Relaxed structures: AgIn2 with Sn on 4 of 16 In sites

The cell and atoms relaxed within their starting symmetry. The learned potential PET-MAD chose the sites of any additives.

The crystal (Ag4In6Sn2), relaxed in r2SCAN:
{"group": "Cmmm", "cell": {"a": 9.695, "b": 9.792, "c": 5.731}, "sites": [["Ag", "8m", 0.25, 0.25, 0.2511], ["In", "4g", 0.156, 0.5, 0], ["In", "4h", 0.1558, 0, 0.5], ["In", "4j", 0, 0.3457, 0.5], ["Sn", "4i", 0, 0.1552, 0]]}
